Relaxed structures from a DFT study of an In dangling bond (backed by two P and one O) near the interface of HfO2 on In-terminated InP(001)

They can include metastable forms and reference structures, such as a clean host or a free molecule. Learned potentials proposed many of the starting structures, and made any amorphous part.

A reaction's end (H3Hf40In48O91P40, charge +1), relaxed in r2SCAN:
222
Lattice="11.8136 0 0 0 11.8136 0 -0.8021 0.7051 27.9106" pbc="T T T"
In 9.156 5.579 0.136
O 1.296 1.625 0.249
In 5.34 9.294 0.221
In 11.745 8.783 0.259
In 8.694 0.591 0.651
In 11.662 3.257 0.768
In 2.746 0.155 1.124
P 7.175 4.532 1.493
P 10.087 7.464 1.635
P 4.087 7.595 1.62
P 7.186 10.576 1.597
P 1.445 4.932 1.703
P 4.339 1.931 1.832
P 1.08 10.367 1.97
P 10.162 1.833 2.202
In 5.704 6.107 2.994
In 8.596 9.015 3.11
In 5.759 0.24 3.217
In 11.623 6.128 3.24
In 2.721 3.368 3.253
In 2.727 8.956 3.328
In 8.467 3.303 3.377
In 11.575 0.15 3.481
P 7.107 7.565 4.594
P 1.312 1.744 4.709
P 10.076 4.718 4.744
P 4.273 4.755 4.688
P 10.003 10.45 4.731
P 4.215 10.567 4.659
P 7.117 1.694 4.793
P 1.209 7.577 4.802
In 5.662 9.045 6.143
In 2.738 0.226 6.192
In 8.601 0.173 6.224
In 5.621 3.209 6.21
In 11.546 3.158 6.177
In 2.738 6.122 6.223
In 8.57 6.165 6.202
In 11.536 9.065 6.245
P 1.205 4.65 7.64
P 10.098 1.648 7.667
P 4.161 1.727 7.676
P 7.108 4.662 7.688
P 4.18 7.623 7.687
P 10.051 7.599 7.692
P 7.129 10.492 7.661
P 1.216 10.577 7.661
In 8.595 3.134 9.119
In 2.648 3.191 9.142
In 11.54 6.114 9.143
In 5.649 12.012 9.075
In 5.615 6.12 9.193
In 8.596 9.045 9.2
In 2.65 9.071 9.16
In -0.265 11.995 9.211
P 7.119 1.628 10.577
P 1.188 1.738 10.636
P 10.063 4.615 10.578
P 1.156 7.604 10.648
P 4.16 10.582 10.554
P 4.054 4.689 10.659
P 7.12 7.565 10.664
P 10.115 10.449 10.7
In 5.557 3.102 11.959
In 5.605 9.102 12.031
In 2.7 12.06 12.023
In -0.233 3.273 12.127
In 8.594 6.022 12.111
In 8.573 11.925 12.071
In 2.539 6.149 12.22
In -0.312 8.928 12.315
P 10.027 1.706 13.437
P 7.003 4.53 13.444
P 4.118 7.727 13.546
P 1.328 10.56 13.51
P 4.178 1.666 13.585
P 7.056 10.507 13.579
P 9.999 7.343 13.739
P 0.97 4.8 13.771
In 2.838 3.447 14.738
In 11.376 11.881 14.712
In 8.326 2.905 14.847
In 5.616 6.132 14.799
In 8.406 8.888 14.997
In 2.965 9.392 15.092
In 5.769 12.113 15.072
O 10.187 10.201 15.173
O 3.981 5.086 15.615
In 10.998 6.012 15.791
O 7.22 1.506 15.935
O 9.493 4.329 15.9
O 7.091 7.17 15.888
O 4.462 10.645 16.022
H 2.128 8.95 16.526
O -0.418 7.943 16.742
O 2.487 3.085 16.79
O -0.197 11.834 16.779
O 0.918 5.644 17.147
Hf 10.696 9.871 17.055
O 8.601 9.056 17.155
Hf 3.09 5.113 17.433
O 5.032 1.172 17.61
O 6.964 3.637 17.694
Hf 8.896 4.105 17.792
O 6.793 11.253 17.775
O 9.09 2.064 17.918
O 10.231 5.776 17.95
O 2.96 7.119 17.858
Hf 7.164 7.41 17.87
O -0.035 2.814 17.993
Hf 4.811 10.872 17.959
Hf 7.082 1.532 18.138
Hf 3.355 2.022 18.238
Hf 0.943 7.551 18.246
O 5.795 8.819 18.259
O 9.723 11.144 18.312
Hf 10.904 1.083 18.394
O 4.354 3.862 18.36
O 5.442 6.321 18.363
O 0.565 9.548 18.355
O 2.899 11.789 18.43
Hf 0.037 4.55 18.818
O 7.813 5.612 18.948
Hf 8.079 10.19 19.011
O 2.005 4.859 19.228
Hf 5.951 4.565 19.436
Hf 4.219 7.672 19.416
O 8.478 7.992 19.398
O 3.958 9.781 19.54
O 9.892 4.14 19.61
O 0.423 11.898 19.64
Hf 1.843 10.439 19.685
O 6.273 2.589 19.842
O -0.243 6.872 19.911
O 7.695 12.272 19.891
Hf 9.48 6.341 20.022
O 2.116 8.189 19.965
O 3.04 2.479 20.161
O 10.364 1.488 20.532
O 4.115 5.629 20.505
O 6.776 9.815 20.619
O 9.481 10.143 20.599
O 4.967 12.106 20.661
O 0.268 4.063 20.817
Hf 2.277 4.292 21.178
Hf 10.926 11.469 21.271
Hf 6.726 1.388 21.39
O 4.833 8.003 21.383
O 0.509 9.889 21.37
Hf 4.951 10.219 21.43
Hf 10.206 3.284 21.474
O 6.451 4.979 21.482
O 2.794 11.083 21.514
O 9.258 5.201 21.729
Hf 0.942 7.789 21.714
Hf 3.328 1.248 21.754
O 8.202 2.719 22.066
Hf 8.197 9.877 22.104
O 1.915 2.659 22.328
Hf 4.977 6.137 22.312
O 1.779 5.98 22.371
O 4.954 2.079 22.525
O 8.224 7.945 22.462
O 6.695 11.385 22.606
O 0.404 12.251 22.655
O 9.654 11.188 22.863
O -0.506 7.709 22.956
O 2.262 8.751 22.997
O 3.848 4.526 23.057
Hf 7.811 4.585 23.145
O 11.127 3.365 23.298
Hf 1.594 10.671 23.29
O 4.578 10.197 23.416
O 2.729 0.776 23.789
O 6.504 6.077 23.831
Hf 0.711 2.035 23.943
O 4.008 6.798 24.103
O 8.034 9.796 24.238
O 6.458 3.302 24.28
O 9.062 5.896 24.294
Hf 4.517 2.989 24.366
Hf 2.195 5.654 24.394
Hf 8.043 7.703 24.442
O -0.082 10.001 24.366
Hf 6.245 10.826 24.601
O 8.862 3.385 24.653
O 2.103 3.573 24.687
O 10.812 0.854 24.808
O 0.152 5.856 24.814
O 5.978 8.478 24.75
Hf 3.698 8.799 24.761
Hf 9.84 10.754 24.839
Hf -0.138 7.999 24.918
O 5.284 0.926 24.98
Hf 10.393 4.609 25.143
O 2.435 10.365 25.141
O 1.945 7.567 25.272
O 7.914 11.968 25.277
O 9.773 8.517 25.402
Hf 7.625 2.093 25.527
Hf 5.478 6.557 25.676
Hf 3.409 12.084 25.78
O -0.157 3.168 25.903
O 4.878 4.65 25.906
O 1.387 1.172 25.963
O 4.813 10.425 26.079
O 3.671 2.382 26.362
O 7.333 6.859 26.367
O 4.158 7.767 26.628
Hf -0.701 1.169 26.696
Hf 1.801 3.24 26.675
O 2.199 5.191 26.725
O 10.435 11.062 26.877
O 9.231 1.856 26.975
H 7.45 9.232 26.976
O 9.825 5.03 27.131
O 0.244 8.191 27.069
H 7.594 9.917 27.239
O 6.656 2.43 27.268
In 2.055 7.165 27.496
In 5.01 3.599 27.777
O 3.197 11.616 27.766

A reaction's end (H3Hf40In48O91P40, charge +1), relaxed in HSE06:
222
Lattice="11.8136 0 0 0 11.8136 0 -0.8021 0.7051 27.9106" pbc="T T T"
H 9.316 10.547 0.142
O 1.334 1.668 0.235
In 9.126 5.604 0.18
In 5.302 9.348 0.278
In 0.035 8.699 0.403
In 8.646 0.317 0.678
In 11.598 3.22 0.827
In 2.749 0.177 1.142
P 7.171 4.509 1.528
P 4.056 7.586 1.624
P 1.377 4.906 1.73
P 10.048 7.482 1.677
P 6.953 10.582 1.82
P 4.326 1.941 1.874
P 1.086 10.393 2.011
P 10.063 1.739 2.152
In 5.66 6.083 3.007
In 8.497 9.023 3.149
In 2.667 3.357 3.273
In 11.561 6.092 3.278
In 5.604 0.243 3.373
In 8.446 3.233 3.38
In 2.7 8.93 3.357
In 11.504 0.155 3.497
P 7.059 7.525 4.625
P 1.263 1.72 4.727
P 4.228 4.736 4.702
P 9.96 10.431 4.748
P 7.071 1.687 4.841
P 10.023 4.669 4.76
P 1.163 7.554 4.81
P 4.108 10.53 4.769
In 11.51 3.138 6.195
In 5.581 3.204 6.236
In 2.697 6.107 6.231
In 8.526 6.124 6.214
In 5.621 9.014 6.175
In 8.563 11.969 6.243
In 2.646 0.207 6.252
In 11.492 9.043 6.251
P 1.171 4.631 7.647
P 10.062 1.63 7.683
P 4.115 1.711 7.686
P 7.068 4.644 7.715
P 4.137 7.595 7.707
P 10.013 7.567 7.69
P 1.147 10.545 7.699
P 7.095 10.471 7.673
In 8.564 3.118 9.127
In 2.616 3.179 9.149
In 11.507 6.095 9.142
In 5.611 11.998 9.071
In 5.58 6.105 9.207
In 8.568 9.021 9.195
In 2.615 9.052 9.169
In 11.5 11.98 9.229
P 7.085 1.609 10.571
P 1.156 1.722 10.635
P 10.039 4.597 10.581
P 1.124 7.581 10.647
P 4.131 10.566 10.551
P 4.023 4.673 10.663
P 7.099 7.548 10.662
P 10.081 10.423 10.701
In 5.536 3.094 11.946
In 5.588 9.089 12.014
In 2.673 12.048 12.013
In -0.256 3.255 12.125
In 8.577 6.011 12.105
In 8.543 11.909 12.051
In 2.514 6.136 12.213
In -0.333 8.91 12.304
P 10 1.683 13.416
P 6.987 4.518 13.425
P 4.102 7.715 13.521
P 1.307 10.544 13.496
P 4.157 1.658 13.562
P 7.044 10.486 13.56
P 9.984 7.331 13.734
P 0.959 4.776 13.763
In 2.836 3.438 14.73
In 11.348 11.861 14.685
In 8.311 2.896 14.824
In 5.609 6.131 14.769
In 8.399 8.883 14.988
In 5.768 12.113 15.022
In 2.973 9.398 15.058
O 10.177 10.182 15.162
O 3.985 5.078 15.591
In 11.005 6.006 15.772
O 7.192 1.51 15.909
O 9.478 4.312 15.871
O 7.063 7.168 15.875
O 4.468 10.657 15.988
H 2.173 8.934 16.505
O -0.406 7.936 16.728
O -0.219 11.829 16.745
O 2.51 3.076 16.781
Hf 10.705 9.861 17.039
O 0.936 5.644 17.128
O 8.6 9.05 17.14
Hf 3.098 5.105 17.411
O 5.044 1.157 17.619
O 6.982 3.622 17.704
Hf 8.915 4.087 17.769
O 6.8 11.244 17.774
O 9.09 2.045 17.893
O 10.253 5.751 17.909
O 2.978 7.104 17.856
Hf 7.169 7.412 17.855
Hf 4.82 10.861 17.927
O -0.057 2.814 17.956
Hf 7.081 1.524 18.131
Hf 3.378 2.023 18.237
Hf 0.961 7.55 18.223
O 5.791 8.815 18.239
O 4.375 3.868 18.345
O 0.594 9.547 18.323
O 9.743 11.12 18.313
Hf 10.901 1.079 18.365
O 5.467 6.329 18.399
O 2.918 11.788 18.416
Hf 0.055 4.543 18.791
O 7.838 5.606 18.909
Hf 8.088 10.19 19.01
O 2.025 4.832 19.197
Hf 5.975 4.559 19.429
Hf 4.231 7.677 19.413
O 8.487 7.981 19.384
O 3.973 9.787 19.53
O 9.911 4.149 19.589
O 0.425 11.887 19.609
Hf 1.858 10.444 19.664
O 6.28 2.583 19.842
O -0.227 6.858 19.873
O 2.125 8.195 19.947
O 7.699 12.271 19.882
Hf 9.501 6.324 19.983
O 3.065 2.47 20.158
O 10.379 1.486 20.505
O 4.118 5.606 20.526
O 6.776 9.814 20.615
O 9.473 10.14 20.603
O 4.988 12.115 20.697
O 0.294 4.055 20.781
Hf 2.299 4.294 21.149
Hf 10.942 11.467 21.232
O 0.531 9.894 21.35
Hf 6.747 1.397 21.393
O 4.836 7.997 21.371
Hf 4.954 10.217 21.425
Hf 10.228 3.285 21.456
O 6.48 4.999 21.477
O 2.814 11.093 21.497
O 9.29 5.215 21.715
Hf 0.984 7.798 21.709
Hf 3.372 1.259 21.766
O 8.226 2.741 22.054
Hf 8.183 9.878 22.104
O 1.964 2.677 22.322
Hf 5 6.131 22.319
O 1.807 5.977 22.358
O 4.99 2.105 22.541
O 8.192 7.965 22.504
O 6.713 11.397 22.606
O 0.405 12.252 22.622
O 9.665 11.177 22.837
O -0.457 7.737 22.959
O 2.29 8.762 22.976
O 3.903 4.535 23.105
Hf 7.853 4.609 23.14
O -0.641 3.337 23.241
Hf 1.612 10.683 23.263
O 4.618 10.179 23.419
O 2.709 0.747 23.761
Hf 0.748 2.054 23.898
O 6.516 6.063 23.85
O 4.024 6.8 24.116
O 6.546 3.276 24.33
O 9.078 5.938 24.313
O 8.021 9.832 24.25
Hf 4.606 3.006 24.403
Hf 2.209 5.669 24.382
O -0.062 10.029 24.376
Hf 8.035 7.738 24.48
O 8.945 3.437 24.616
Hf 6.235 10.874 24.608
O 2.134 3.592 24.682
O 10.848 0.833 24.809
O 0.159 5.883 24.827
O 5.985 8.469 24.787
Hf 3.724 8.799 24.773
Hf 9.856 10.774 24.765
O 5.221 0.902 24.945
Hf -0.121 8.026 24.914
O 2.458 10.367 25.119
Hf 10.392 4.681 25.214
O 1.951 7.589 25.252
O 7.953 12.016 25.26
O 9.789 8.575 25.381
Hf 7.781 2.134 25.588
Hf 5.492 6.543 25.695
Hf 3.392 12.086 25.774
O 1.418 1.22 25.94
O -0.118 3.201 25.865
O 4.965 4.62 25.975
O 4.829 10.434 26.117
O 3.704 2.394 26.384
O 7.341 6.866 26.393
O 4.15 7.743 26.627
Hf -0.635 1.294 26.661
Hf 1.852 3.276 26.659
O 2.224 5.227 26.699
O 10.447 11.067 26.939
O 9.354 1.972 26.964
O 0.276 8.208 27.082
O 9.815 5.059 27.178
O 6.706 2.295 27.293
H 9.545 11.22 27.419
In 2.094 7.177 27.477
In 5.104 3.516 27.819
O 3.137 11.619 27.756

A reaction's end (H3Hf40In48O91P40, charge +1), relaxed in HSE06:
222
Lattice="11.8136 0 0 0 11.8136 0 -0.8021 0.7051 27.9106" pbc="T T T"
O 1.308 1.631 0.248
In 9.152 5.588 0.151
In 11.772 8.796 0.271
In 5.347 9.357 0.253
In 8.695 0.607 0.677
In 11.673 3.268 0.785
In 2.751 0.176 1.143
P 7.191 4.527 1.518
P 10.111 7.468 1.641
P 4.112 7.609 1.609
P 7.202 10.592 1.633
P 1.462 4.928 1.72
P 4.357 1.932 1.856
P 1.101 10.376 1.988
P 10.18 1.836 2.213
In 5.716 6.114 2.997
In 8.617 9.01 3.12
In 5.77 0.248 3.246
In 11.638 6.129 3.247
In 2.734 3.369 3.27
In 2.75 8.954 3.326
In 8.49 3.305 3.391
In 11.586 0.151 3.492
P 7.122 7.566 4.597
P 1.323 1.743 4.718
P 4.287 4.761 4.692
P 10.017 10.451 4.739
P 4.227 10.565 4.668
P 7.136 1.701 4.805
P 10.095 4.72 4.75
P 1.229 7.58 4.798
In 5.676 9.045 6.145
In 2.748 0.224 6.195
In 8.614 0.173 6.23
In 5.635 3.213 6.212
In 11.56 3.159 6.182
In 2.749 6.124 6.223
In 8.584 6.163 6.2
In 11.554 9.062 6.241
P 1.218 4.652 7.638
P 10.111 1.649 7.666
P 4.173 1.727 7.67
P 7.124 4.663 7.685
P 4.192 7.622 7.683
P 10.067 7.597 7.685
P 7.14 10.492 7.661
P 1.228 10.573 7.659
In 8.608 3.134 9.114
In 2.66 3.189 9.133
In 11.548 6.11 9.138
In 5.656 12.011 9.068
In 5.629 6.119 9.182
In 8.61 9.041 9.188
In 2.662 9.068 9.154
In -0.254 11.991 9.201
P 4.168 10.581 10.546
P 7.128 1.627 10.563
P 1.196 1.735 10.621
P 10.075 4.611 10.575
P 4.067 4.689 10.641
P 1.164 7.601 10.636
P 7.138 7.56 10.649
P 10.128 10.444 10.686
In 5.568 3.105 11.937
In 5.619 9.094 12.007
In 8.584 11.922 12.046
In 2.701 12.059 12.009
In -0.223 3.261 12.118
In 8.602 6.017 12.102
In 2.548 6.141 12.197
In -0.302 8.921 12.299
P 10.029 1.695 13.422
P 7.008 4.528 13.428
P 4.128 7.723 13.514
P 1.326 10.562 13.495
P 4.186 1.671 13.553
P 7.074 10.495 13.55
P 0.989 4.79 13.749
P 10.005 7.339 13.733
In 2.856 3.444 14.726
In 11.364 11.864 14.703
In 8.323 2.894 14.827
In 5.613 6.129 14.777
In 8.408 8.883 14.991
In 5.781 12.108 15.018
In 2.984 9.4 15.051
O 10.188 10.185 15.168
O 3.986 5.088 15.606
In 10.989 6.011 15.787
O 7.192 1.515 15.912
O 9.477 4.316 15.886
O 7.066 7.167 15.88
O 4.469 10.667 15.986
H 2.176 8.932 16.491
O -0.427 7.935 16.744
O 2.498 3.077 16.773
O -0.228 11.834 16.764
O 0.909 5.638 17.137
O 8.588 9.056 17.142
Hf 10.693 9.866 17.051
Hf 3.069 5.102 17.415
O 5.024 1.164 17.631
O 6.959 3.628 17.707
Hf 8.891 4.094 17.78
O 6.781 11.25 17.779
O 9.075 2.054 17.909
O 10.231 5.754 17.931
O 2.95 7.102 17.862
Hf 7.153 7.418 17.861
Hf 4.801 10.868 17.932
O -0.053 2.803 17.986
Hf 7.064 1.529 18.136
Hf 3.351 2.023 18.241
Hf 0.936 7.546 18.241
O 5.775 8.823 18.242
O 0.581 9.545 18.328
O 9.719 11.127 18.313
Hf 10.884 1.076 18.39
O 4.346 3.87 18.354
O 5.45 6.335 18.401
O 2.895 11.789 18.423
Hf 0.031 4.539 18.809
O 7.815 5.61 18.921
Hf 8.067 10.195 19.02
O 1.998 4.834 19.212
Hf 5.947 4.562 19.433
Hf 4.209 7.678 19.414
O 8.471 7.987 19.386
O 3.953 9.788 19.535
O 9.886 4.14 19.6
O 0.402 11.883 19.632
Hf 1.835 10.442 19.679
O 6.261 2.586 19.847
O -0.251 6.862 19.892
O 7.675 12.274 19.887
Hf 9.473 6.329 19.999
O 2.104 8.195 19.957
O 3.035 2.47 20.164
O 10.36 1.486 20.532
O 4.095 5.614 20.521
O 6.766 9.816 20.627
O 9.457 10.154 20.607
O 4.961 12.11 20.7
O 0.261 4.061 20.805
Hf 2.27 4.288 21.168
Hf 10.917 11.466 21.271
Hf 6.713 1.39 21.394
O 4.819 7.997 21.372
O 0.506 9.891 21.366
Hf 4.94 10.215 21.431
Hf 10.2 3.288 21.469
O 6.446 4.989 21.48
O 2.787 11.086 21.512
O 9.252 5.202 21.717
Hf 0.952 7.793 21.719
Hf 3.326 1.252 21.768
O 8.197 2.729 22.068
Hf 8.184 9.884 22.121
O 1.914 2.665 22.329
Hf 4.968 6.133 22.314
O 1.78 5.976 22.366
O 4.947 2.091 22.541
O 8.202 7.959 22.489
O 6.696 11.389 22.617
O 0.392 12.251 22.651
O 9.657 11.167 22.872
O -0.485 7.716 22.967
O 2.262 8.756 22.992
O 3.852 4.53 23.087
Hf 7.808 4.587 23.144
O 11.118 3.363 23.292
Hf 1.585 10.672 23.286
O 4.589 10.179 23.421
O 2.705 0.766 23.784
O 6.495 6.071 23.837
Hf 0.702 2.039 23.935
O 4.004 6.799 24.106
O 6.471 3.291 24.3
O 9.05 5.896 24.299
O 8.019 9.804 24.258
Hf 4.531 2.996 24.385
Hf 2.186 5.659 24.392
O -0.084 10.007 24.377
Hf 8.035 7.709 24.458
Hf 6.231 10.836 24.612
O 8.868 3.396 24.661
O 2.085 3.58 24.685
O 10.802 0.854 24.817
O 0.142 5.864 24.825
O 5.972 8.47 24.777
Hf 3.696 8.795 24.771
Hf 9.837 10.755 24.848
Hf -0.135 8.008 24.927
O 5.246 0.916 24.98
O 2.437 10.367 25.133
Hf 10.386 4.623 25.159
O 1.938 7.571 25.262
O 7.9 11.98 25.283
O 9.772 8.526 25.399
Hf 7.652 2.102 25.549
Hf 5.474 6.551 25.681
Hf 3.388 12.086 25.781
O -0.169 3.171 25.908
O 4.894 4.64 25.943
O 1.377 1.186 25.955
O 4.803 10.425 26.1
O 3.66 2.39 26.367
O 7.327 6.855 26.385
O 4.137 7.739 26.62
Hf -0.695 1.176 26.696
Hf 1.796 3.25 26.663
O 2.19 5.202 26.719
O 10.454 11.064 26.886
O 9.232 1.846 26.999
H 7.451 9.229 27.03
O 0.261 8.203 27.083
O 9.824 5.034 27.158
O 6.658 2.42 27.286
H 7.58 9.908 27.316
In 2.067 7.169 27.49
In 5.024 3.59 27.798
O 3.184 11.639 27.775
